Relaxed crystal structures

CaNiAu5As3 (I4mm), relaxed in r2SCAN:
{"group": "I4mm", "cell": {"a": 4.126, "c": 22.927}, "sites": [["Ca", "2a", 0, 0, 0], ["Ni", "2a", 0, 0, 0.1512], ["Au", "2a", 0, 0, 0.305], ["Au", "4b", 0, 0.5, 0.2251], ["Au", "4b", 0, 0.5, 0.3866], ["As", "2a", 0, 0, 0.4598], ["As", "4b", 0, 0.5, 0.1023]]}

CaNiAu5As3 (Pm), relaxed in r2SCAN:
{"group": "Pm", "cell": {"a": 4.392, "b": 3.829, "c": 22.655, "beta": 97.78}, "sites": [["As", "1b", 0.267, 0.5, 0.9665], ["Ni", "1a", 0.0339, 0, 0.0033], ["As", "1b", 0.7704, 0.5, 0.0334], ["As", "1a", 0.323, 0, 0.0967], ["Ni", "1b", 0.6225, 0.5, 0.1309], ["As", "1a", 0.9326, 0, 0.1626], ["As", "1b", 0.4097, 0.5, 0.2246], ["Ca", "1a", 1.0223, 0, 0.2903], ["Au", "1b", 0.5744, 0.5, 0.3376], ["As", "1b", 0.1156, 0.5, 0.3975], ["Ca", "1a", 0.6608, 0, 0.4576], ["Au", "1b", 0.1983, 0.5, 0.5083], ["Au", "1b", 0.7519, 0.5, 0.5863], ["Au", "1a", 0.2615, 0, 0.5974], ["Au", "1a", 0.829, 0, 0.6874], ["Au", "1b", 0.3273, 0.5, 0.6882], ["Au", "1b", 0.9107, 0.5, 0.7841], ["Au", "1a", 0.4066, 0, 0.7791], ["Au", "1a", 0.9762, 0, 0.8839], ["Au", "1b", 0.4972, 0.5, 0.8708]]}

CaNiAu5As3 (Pm), relaxed in r2SCAN:
{"group": "Pm", "cell": {"a": 4.398, "b": 3.863, "c": 87.599, "beta": 89.14}, "sites": [["As", "1b", 0.293, 0.5, 0.9915], ["Ni", "1a", 0.0336, 0, 0.001], ["As", "1b", 0.7454, 0.5, 0.0085], ["As", "1a", 0.2479, 0, 0.025], ["Ni", "1b", 0.5254, 0.5, 0.0337], ["As", "1a", 0.803, 0, 0.0421], ["As", "1b", 0.2979, 0.5, 0.0581], ["Ni", "1a", 0.0146, 0, 0.0668], ["As", "1b", 0.7312, 0.5, 0.0754], ["As", "1a", 0.2258, 0, 0.0914], ["Ni", "1b", 0.5042, 0.5, 0.1], ["As", "1a", 0.7823, 0, 0.1086], ["As", "1b", 0.2769, 0.5, 0.1246], ["Ni", "1a", 0.9939, 0, 0.1332], ["As", "1b", 0.7104, 0.5, 0.1418], ["As", "1a", 0.2064, 0, 0.1578], ["Ni", "1b", 0.4846, 0.5, 0.1664], ["As", "1a", 0.7624, 0, 0.175], ["As", "1b", 0.2589, 0.5, 0.191], ["Ni", "1a", 0.9739, 0, 0.1995], ["As", "1b", 0.6923, 0.5, 0.2083], ["As", "1a", 0.1886, 0, 0.2239], ["Ni", "1b", 0.4617, 0.5, 0.2326], ["As", "1a", 0.7473, 0, 0.2409], ["As", "1b", 0.174, 0.5, 0.2567], ["Ca", "1a", 0.7322, 0, 0.2736], ["Au", "1b", 0.2473, 0.5, 0.2856], ["As", "1b", 0.7422, 0.5, 0.3013], ["Ca", "1a", 0.2365, 0, 0.3152], ["Au", "1b", 0.7317, 0.5, 0.3302], ["As", "1b", 0.2279, 0.5, 0.3447], ["Ca", "1a", 0.7236, 0, 0.3592], ["Au", "1b", 0.219, 0.5, 0.3737], ["As", "1b", 0.7147, 0.5, 0.3882], ["Ca", "1a", 0.2105, 0, 0.4027], ["Au", "1b", 0.7061, 0.5, 0.4172], ["As", "1b", 0.2016, 0.5, 0.4318], ["Ca", "1a", 0.6975, 0, 0.4462], ["Au", "1b", 0.1931, 0.5, 0.4607], ["As", "1b", 0.6886, 0.5, 0.4753], ["Ca", "1a", 0.1845, 0, 0.4898], ["Au", "1b", 0.6802, 0.5, 0.5042], ["As", "1b", 0.1757, 0.5, 0.5187], ["Ca", "1a", 0.6715, 0, 0.5333], ["Au", "1b", 0.1672, 0.5, 0.5478], ["As", "1b", 0.6629, 0.5, 0.5618], ["Ca", "1a", 0.1578, 0, 0.5781], ["Au", "1b", 0.654, 0.5, 0.5903], ["Au", "1b", 0.1484, 0.5, 0.6101], ["Au", "1a", 0.6477, 0, 0.6129], ["Au", "1a", 0.1413, 0, 0.6354], ["Au", "1b", 0.6412, 0.5, 0.6362], ["Au", "1b", 0.135, 0.5, 0.6594], ["Au", "1a", 0.6351, 0, 0.6596], ["Au", "1a", 0.129, 0, 0.6832], ["Au", "1b", 0.629, 0.5, 0.6832], ["Au", "1b", 0.1225, 0.5, 0.707], ["Au", "1a", 0.6225, 0, 0.707], ["Au", "1a", 0.1156, 0, 0.7307], ["Au", "1b", 0.6156, 0.5, 0.7307], ["Au", "1b", 0.1084, 0.5, 0.7545], ["Au", "1a", 0.6083, 0, 0.7545], ["Au", "1a", 0.1012, 0, 0.7782], ["Au", "1b", 0.6011, 0.5, 0.7783], ["Au", "1b", 0.0946, 0.5, 0.802], ["Au", "1a", 0.5945, 0, 0.802], ["Au", "1a", 0.0891, 0, 0.8257], ["Au", "1b", 0.5891, 0.5, 0.8257], ["Au", "1b", 0.0852, 0.5, 0.8495], ["Au", "1a", 0.5853, 0, 0.8494], ["Au", "1a", 0.0834, 0, 0.8732], ["Au", "1b", 0.5829, 0.5, 0.8731], ["Au", "1b", 0.0824, 0.5, 0.8971], ["Au", "1a", 0.5836, 0, 0.8968], ["Au", "1a", 0.0861, 0, 0.921], ["Au", "1b", 0.5826, 0.5, 0.9204], ["Au", "1b", 0.0862, 0.5, 0.9451], ["Au", "1a", 0.5861, 0, 0.9437], ["Au", "1a", 0.0689, 0, 0.9703], ["Au", "1b", 0.6006, 0.5, 0.967]]}

CaNiAu5As3 (Cmc21), relaxed in r2SCAN:
{"group": "Cmc2_1", "cell": {"a": 9.866, "b": 14.052, "c": 5.474}, "sites": [["Ca", "4a", 0, 0.1125, 0], ["Ni", "4a", 0, 0.4936, 0.2709], ["Au", "4a", 0, 0.2577, 0.3881], ["Au", "8b", 0.1405, 0.0895, 0.5154], ["Au", "8b", 0.2074, 0.2705, 0.7606], ["As", "4a", 0, 0.3459, 0.9812], ["As", "8b", 0.1879, 0.4555, 0.5265]]}

CaNiAu5As3 (Pca21), relaxed in r2SCAN:
{"group": "Pca2_1", "cell": {"a": 5.836, "b": 21.995, "c": 5.908}, "sites": [["As", "4a", 0.3757, 0.0404, 0.385], ["Ni", "4a", 0.003, 0.06, 0.5139], ["As", "4a", 0.6549, 0.0813, 0.6622], ["As", "4a", -0.0364, 0.1787, 0.6663], ["Ca", "4a", 0.4572, 0.2, 0.6724], ["Au", "4a", -0.0028, 0.3, 0.547], ["Au", "4a", 0.4969, 0.3221, 0.5287], ["Au", "4a", 0.2501, 0.408, 0.2758], ["Au", "4a", 0.7515, 0.4071, 0.2769], ["Au", "4a", -0.0002, 0.4998, 0.525]]}

CaNiAu5As3 (Pmn21), relaxed in r2SCAN:
{"group": "Pmn2_1", "cell": {"a": 3.942, "b": 22.797, "c": 4.259}, "sites": [["Ni", "2a", 0, 0.939, 0], ["As", "2a", 0, 0.1022, 0.2612], ["As", "2a", 0, 0.0381, 0.7885], ["Ca", "2a", 0, 0.7985, 0.7602], ["As", "2a", 0, 0.2384, 0.7604], ["Au", "2a", 0, 0.3149, 0.2548], ["Au", "2a", 0, 0.6847, 0.2532], ["Au", "2a", 0, 0.4061, 0.7506], ["Au", "2a", 0, 0.5897, 0.7508], ["Au", "2a", 0, 0.5013, 0.2498]]}

CaNiAu5As3 (Pm), relaxed in r2SCAN:
{"group": "Pm", "cell": {"a": 4.34, "b": 3.911, "c": 22.602, "beta": 100.03}, "sites": [["As", "1b", 0.267, 0.5, 0.9665], ["Ni", "1a", 0.044, 0, 0.0025], ["As", "1b", 0.7855, 0.5, 0.0327], ["As", "1a", 0.3444, 0, 0.1008], ["Ni", "1b", 0.6486, 0.5, 0.1304], ["As", "1a", 0.9517, 0, 0.166], ["Au", "1b", 0.4288, 0.5, 0.2289], ["Ca", "1a", -0.0778, 0, 0.2945], ["As", "1b", 0.4524, 0.5, 0.3443], ["Au", "1b", 0.0029, 0.5, 0.4039], ["Ca", "1a", 0.5646, 0, 0.4666], ["As", "1b", 0.1129, 0.5, 0.5167], ["Au", "1b", 0.6805, 0.5, 0.5877], ["Au", "1a", 0.1915, 0, 0.5955], ["Au", "1a", 0.7823, 0, 0.6873], ["Au", "1b", 0.2795, 0.5, 0.6865], ["Au", "1b", 0.8776, 0.5, 0.7832], ["Au", "1a", 0.3728, 0, 0.7782], ["Au", "1a", 0.9593, 0, 0.8823], ["Au", "1b", 0.4756, 0.5, 0.8694]]}

CaNiAu5As3 (P1), relaxed in r2SCAN:
{"group": "P1", "cell": {"a": 4.377, "b": 3.891, "c": 22.493, "alpha": 93.2, "beta": 98.52, "gamma": 91.21}, "sites": [["As", "1a", 0.267, 0.7, 0.9665], ["Ni", "1a", 0.033, 0.1909, 0.0031], ["As", "1a", 0.7744, 0.6887, 0.0341], ["As", "1a", 0.3294, 0.2016, 0.0972], ["Ni", "1a", 0.6315, 0.7216, 0.1323], ["As", "1a", 0.9505, 0.2756, 0.1659], ["As", "1a", 0.4052, 0.6477, 0.2248], ["Ca", "1a", -0.013, 0.0744, 0.2887], ["Au", "1a", 0.5394, 0.5726, 0.3376], ["As", "1a", 0.0852, 0.6167, 0.3969], ["Ca", "1a", 0.6353, 0.121, 0.4585], ["Au", "1a", 0.1752, 0.6307, 0.5085], ["Au", "1a", 0.7364, 0.6613, 0.5873], ["Au", "1a", 0.2474, 0.1632, 0.5974], ["Au", "1a", 0.8214, 0.1957, 0.6875], ["Au", "1a", 0.3198, 0.695, 0.6883], ["Au", "1a", 0.9038, 0.7274, 0.7833], ["Au", "1a", 0.4013, 0.2257, 0.7793], ["Au", "1a", 0.9717, 0.2507, 0.8826], ["Au", "1a", 0.4936, 0.7577, 0.8709]]}

CaNiAu5As3 (Pmn21), relaxed in r2SCAN:
{"group": "Pmn2_1", "cell": {"a": 3.881, "b": 88.363, "c": 4.378}, "sites": [["As", "2a", 0, 0.0079, 0.7748], ["Ni", "2a", 0, 0.9835, -0.0052], ["As", "2a", 0, 0.0251, 0.2145], ["As", "2a", 0, 0.9591, 0.2145], ["Ni", "2a", 0, 0.0494, -0.0049], ["As", "2a", 0, 0.942, 0.7755], ["As", "2a", 0, 0.0739, 0.7755], ["Ni", "2a", 0, 0.9178, -0.0057], ["As", "2a", 0, 0.0908, 0.2178], ["As", "2a", 0, 0.8916, 0.1965], ["Ni", "2a", 0, 0.1146, -0.0152], ["As", "2a", 0, 0.8754, 0.7301], ["Ca", "2a", 0, 0.15, 0.2884], ["As", "2a", 0, 0.8369, 0.285], ["Au", "2a", 0, 0.8222, 0.7851], ["Ca", "2a", 0, 0.192, 0.7841], ["As", "2a", 0, 0.7932, 0.7834], ["Au", "2a", 0, 0.7791, 0.2833], ["Ca", "2a", 0, 0.2356, 0.2833], ["As", "2a", 0, 0.7502, 0.2833], ["Au", "2a", 0, 0.736, 0.783], ["Ca", "2a", 0, 0.2802, 0.7834], ["As", "2a", 0, 0.7075, 0.783], ["Au", "2a", 0, 0.6901, 0.2796], ["Au", "2a", 0, 0.3129, 0.2768], ["Au", "2a", 0, 0.3352, 0.7715], ["Au", "2a", 0, 0.6642, 0.7703], ["Au", "2a", 0, 0.359, 0.2669], ["Au", "2a", 0, 0.6409, 0.2663], ["Au", "2a", 0, 0.3826, 0.7641], ["Au", "2a", 0, 0.6176, 0.7638], ["Au", "2a", 0, 0.4059, 0.2627], ["Au", "2a", 0, 0.5939, 0.2625], ["Au", "2a", 0, 0.4296, 0.7621], ["Au", "2a", 0, 0.5705, 0.7621], ["Au", "2a", 0, 0.453, 0.262], ["Au", "2a", 0, 0.547, 0.262], ["Au", "2a", 0, 0.4765, 0.762], ["Au", "2a", 0, 0.5235, 0.762], ["Au", "2a", 0, 0.5, 0.262]]}

CaNiAu5As3 (Pm), no spin, relaxed in r2SCAN:
{"group": "Pm", "cell": {"a": 4.398, "b": 3.848, "c": 44.189, "beta": 89.18}, "sites": [["As", "1b", 0.295, 0.5, 0.983], ["Ni", "1a", 0.0357, 0, 0.0018], ["As", "1b", 0.7475, 0.5, 0.0166], ["As", "1a", 0.251, 0, 0.0496], ["Ni", "1b", 0.5291, 0.5, 0.0668], ["As", "1a", 0.8069, 0, 0.0835], ["As", "1b", 0.3038, 0.5, 0.1153], ["Ni", "1a", 1.0189, 0, 0.1322], ["As", "1b", 0.7366, 0.5, 0.1496], ["As", "1a", 0.2323, 0, 0.1806], ["Ni", "1b", 0.5071, 0.5, 0.1978], ["As", "1a", 0.7913, 0, 0.2143], ["As", "1b", 0.2268, 0.5, 0.246], ["Ca", "1a", 0.7822, 0, 0.2791], ["Au", "1b", 0.2975, 0.5, 0.3033], ["As", "1b", 0.7929, 0.5, 0.3345], ["Ca", "1a", 0.2869, 0, 0.3621], ["Au", "1b", 0.7821, 0.5, 0.3917], ["As", "1b", 0.2786, 0.5, 0.4205], ["Ca", "1a", 0.7737, 0, 0.4494], ["Au", "1b", 0.2691, 0.5, 0.4782], ["As", "1b", 0.7651, 0.5, 0.5061], ["Ca", "1a", 0.2579, 0, 0.5383], ["Au", "1b", 0.7532, 0.5, 0.5625], ["Au", "1b", 0.2474, 0.5, 0.6021], ["Au", "1a", 0.7444, 0, 0.6076], ["Au", "1a", 0.2266, 0, 0.6524], ["Au", "1b", 0.7244, 0.5, 0.6539], ["Au", "1b", 0.1997, 0.5, 0.7002], ["Au", "1a", 0.6996, 0, 0.7005], ["Au", "1a", 0.1694, 0, 0.7477], ["Au", "1b", 0.6686, 0.5, 0.7475], ["Au", "1b", 0.1371, 0.5, 0.7952], ["Au", "1a", 0.6404, 0, 0.7946], ["Au", "1a", 0.1122, 0, 0.8428], ["Au", "1b", 0.6103, 0.5, 0.8414], ["Au", "1b", 0.0922, 0.5, 0.891], ["Au", "1a", 0.595, 0, 0.888], ["Au", "1a", 0.069, 0, 0.9411], ["Au", "1b", 0.5999, 0.5, 0.9344]]}

CaNiAu5As3 (P21/c), relaxed in r2SCAN:
{"group": "P2_1/c", "cell": {"a": 5.906, "b": 5.842, "c": 44.295, "beta": 98.15}, "sites": [["Ca", "4e", 0.1093, 0.2108, 0.3592], ["Ca", "4e", 0.3486, 0.0243, 0.0913], ["Ni", "4e", 0.1077, 0.7253, 0.2794], ["Ni", "4e", 0.3967, 0.721, 0.2176], ["Au", "4e", 0.0338, 0.1617, 0.0245], ["Au", "4e", 0.0847, 0.0151, 0.573], ["Au", "4e", 0.14, 0.2158, 0.1532], ["Au", "4e", 0.1747, 0.1051, 0.934], ["Au", "4e", 0.2321, 0.0746, 0.4812], ["Au", "4e", 0.2785, 0.7463, 0.0305], ["Au", "4e", 0.3236, 0.6912, 0.3401], ["Au", "4e", 0.382, 0.5579, 0.1257], ["Au", "4e", 0.4337, 0.5028, 0.927], ["Au", "4e", 0.4821, 0.6603, 0.4753], ["As", "4e", 0.0329, 0.6478, 0.7279], ["As", "4e", 0.1468, 0.713, 0.3952], ["As", "4e", 0.2368, 0.1453, 0.7071], ["As", "4e", 0.2566, 0.077, 0.2953], ["As", "4e", 0.4063, 0.642, 0.6661], ["As", "4e", 0.4622, 0.5935, 0.269]]}
